Relaxed structures: P-3m1 CaCd2As2(10-11) on Fm-3m PbS(100)

2 cells of CaCd2As2(10-11) on 4 of PbS(100), with [1-210] along [011]; the film is strained by +3.7% and −4.4% in the plane and +0.6% along its normal. The learned potential PET-MAD placed the film on the substrate, for up to three pairs of terminations. DFT then relaxed up to 6 Å on each side of the interface, with the rest of the substrate held and the rest of the film rigid, and the same atoms of each slab alone.

The interface (28 As, 14 Ca, 28 Cd, 32 Pb and 32 S atoms), relaxed in r2SCAN+rVV10:
134
Lattice="4.2033 0 0 0 16.8133 0 0 0 60.48" pbc="T T F"
S 0.006 0.008 7.93
Pb 2.106 2.104 7.883
S 0.006 4.211 7.93
Pb 2.106 6.307 7.883
S 0.006 8.414 7.93
Pb 2.106 10.51 7.883
S 0.006 12.618 7.93
Pb 2.106 14.714 7.883
S 2.107 2.099 10.66
Pb 0.003 4.201 10.704
S 2.107 6.302 10.66
Pb 0.003 8.404 10.704
S 2.107 10.505 10.66
Pb 0.003 12.607 10.704
S 2.107 14.708 10.66
Pb 0.003 16.811 10.704
S 0 0 13.813
Pb 2.102 2.102 13.813
S 0 4.203 13.813
Pb 2.102 6.305 13.813
S 0 8.407 13.813
Pb 2.102 10.508 13.813
S 0 12.61 13.813
Pb 2.102 14.712 13.813
Pb 0 0 16.785
S 2.102 2.102 16.785
Pb 0 4.203 16.785
S 2.102 6.305 16.785
Pb 0 8.407 16.785
S 2.102 10.508 16.785
Pb 0 12.61 16.785
S 2.102 14.712 16.785
S 0 0 19.758
Pb 2.102 2.102 19.758
S 0 4.203 19.758
Pb 2.102 6.305 19.758
S 0 8.407 19.758
Pb 2.102 10.508 19.758
S 0 12.61 19.758
Pb 2.102 14.712 19.758
Pb 0 0 22.73
S 2.102 2.102 22.73
Pb 0 4.203 22.73
S 2.102 6.305 22.73
Pb 0 8.407 22.73
S 2.102 10.508 22.73
Pb 0 12.61 22.73
S 2.102 14.712 22.73
S 4.18 0.001 25.676
Pb 2.037 2.122 25.72
Pb 2.14 6.281 25.69
S 0.039 8.402 25.676
Pb 2.172 10.527 25.72
Pb 2.068 14.696 25.69
S 4.194 4.175 25.782
S 0.025 12.584 25.788
Pb 3.943 0.045 28.589
S 2.156 6.275 28.567
Pb 0.277 8.455 28.587
S 2.065 14.679 28.566
S 1.948 2.085 28.791
Pb 4.032 4.162 28.814
S 2.276 10.493 28.789
Pb 0.181 12.569 28.811
Cd 2.918 6.674 31.066
Cd 1.322 15.078 31.07
As 0.813 8.18 31.632
As 3.426 16.586 31.632
Ca 1.327 1.933 31.708
Ca 2.915 10.341 31.711
As 3.277 4.111 31.992
As 0.963 12.516 31.994
Cd 1.086 5.46 32.97
Cd 3.153 13.863 32.972
Cd 3.266 0.184 34.233
Cd 0.991 8.59 34.233
As 1.159 1.684 34.873
As 3.095 10.09 34.874
Ca 3.235 3.82 35.2
Ca 1.018 12.226 35.201
As 1.099 6.02 35.554
As 3.159 14.427 35.556
Cd 3.182 7.526 36.231
Cd 1.08 15.933 36.231
Cd 1.081 2.06 37.524
Cd 3.183 10.466 37.524
As 3.184 3.526 38.245
As 1.082 11.933 38.245
Ca 1.081 5.721 38.569
Ca 3.183 14.128 38.569
As 3.182 7.914 38.895
As 1.081 16.321 38.895
Cd 3.182 0.975 39.612
Cd 1.08 9.382 39.612
Cd 3.183 3.916 40.905
Cd 1.081 12.322 40.905
As 1.082 5.382 41.626
As 3.184 13.789 41.626
Ca 3.183 7.577 41.95
Ca 1.081 15.984 41.95
As 3.182 1.364 42.276
As 1.081 9.77 42.276
Cd 1.08 2.831 42.994
Cd 3.182 11.238 42.994
Cd 1.081 5.772 44.286
Cd 3.183 14.178 44.286
As 3.184 7.238 45.007
As 1.082 15.645 45.007
Ca 3.183 1.027 45.331
Ca 1.081 9.433 45.331
As 1.081 3.22 45.657
As 3.182 11.626 45.657
Cd 3.182 4.687 46.375
Cd 1.08 13.094 46.375
Cd 3.183 7.628 47.667
Cd 1.081 16.035 47.667
As 3.182 0.717 48.329
As 1.081 9.123 48.329
Ca 1.079 2.935 48.691
Ca 3.181 11.342 48.691
As 3.183 5.116 49.011
As 1.081 13.523 49.011
Cd 1.082 6.623 49.81
Cd 3.183 15.03 49.81
Cd 3.182 1.379 50.877
Cd 1.08 9.786 50.877
As 1.079 2.601 51.917
As 3.181 11.008 51.917
Ca 3.181 4.767 51.983
Ca 1.079 13.174 51.983
As 1.081 6.859 52.477
As 3.182 15.265 52.477
Cd 1.082 -0.001 52.597
Cd 3.183 8.405 52.597

The strained slab of P-3m1 CaCd2As2(10-11) alone (28 As, 14 Ca and 28 Cd atoms), relaxed in r2SCAN+rVV10:
70
Lattice="4.2033 0 0 0 16.8133 0 0 0 34.56" pbc="T T F"
Cd 3.179 6.763 6.62
Cd 1.077 15.17 6.62
As 1.077 8.312 6.72
As 3.179 16.718 6.72
Ca 1.077 1.998 7.255
As 3.179 4.17 7.292
Ca 3.179 10.405 7.255
As 1.077 12.577 7.293
Cd 1.077 5.379 8.335
Cd 3.179 13.787 8.335
Cd 3.181 0.106 9.403
Cd 1.079 8.512 9.403
As 1.079 1.623 10.209
As 3.181 10.029 10.209
Ca 3.18 3.809 10.537
Ca 1.079 12.215 10.537
As 1.079 6.027 10.892
As 3.181 14.433 10.892
Cd 3.182 7.526 11.562
Cd 1.08 15.933 11.562
Cd 1.081 2.06 12.855
Cd 3.183 10.466 12.855
As 3.184 3.526 13.576
As 1.082 11.933 13.576
Ca 1.081 5.721 13.9
Ca 3.183 14.128 13.9
As 3.182 7.914 14.226
As 1.081 16.321 14.226
Cd 3.182 0.975 14.944
Cd 1.08 9.382 14.944
Cd 3.183 3.916 16.237
Cd 1.081 12.322 16.237
As 1.082 5.382 16.958
As 3.184 13.789 16.958
Ca 3.183 7.577 17.281
Ca 1.081 15.984 17.281
As 3.182 1.364 17.607
As 1.081 9.77 17.607
Cd 1.08 2.831 18.325
Cd 3.182 11.238 18.325
Cd 1.081 5.772 19.618
Cd 3.183 14.178 19.618
As 3.184 7.238 20.339
As 1.082 15.645 20.339
Ca 3.183 1.027 20.663
Ca 1.081 9.433 20.663
As 1.081 3.22 20.989
As 3.182 11.626 20.989
Cd 3.182 4.687 21.706
Cd 1.08 13.094 21.706
Cd 3.183 7.628 22.999
Cd 1.081 16.035 22.999
As 3.182 0.717 23.661
As 1.081 9.123 23.661
Ca 1.079 2.935 24.023
Ca 3.181 11.342 24.023
As 3.183 5.116 24.343
As 1.081 13.523 24.343
Cd 1.082 6.623 25.142
Cd 3.183 15.03 25.142
Cd 3.182 1.379 26.209
Cd 1.08 9.786 26.209
As 1.079 2.601 27.248
As 3.181 11.008 27.248
Ca 3.181 4.767 27.315
Ca 1.079 13.174 27.315
As 1.081 6.859 27.808
As 3.182 15.265 27.808
Cd 1.082 -0.001 27.928
Cd 3.183 8.405 27.928
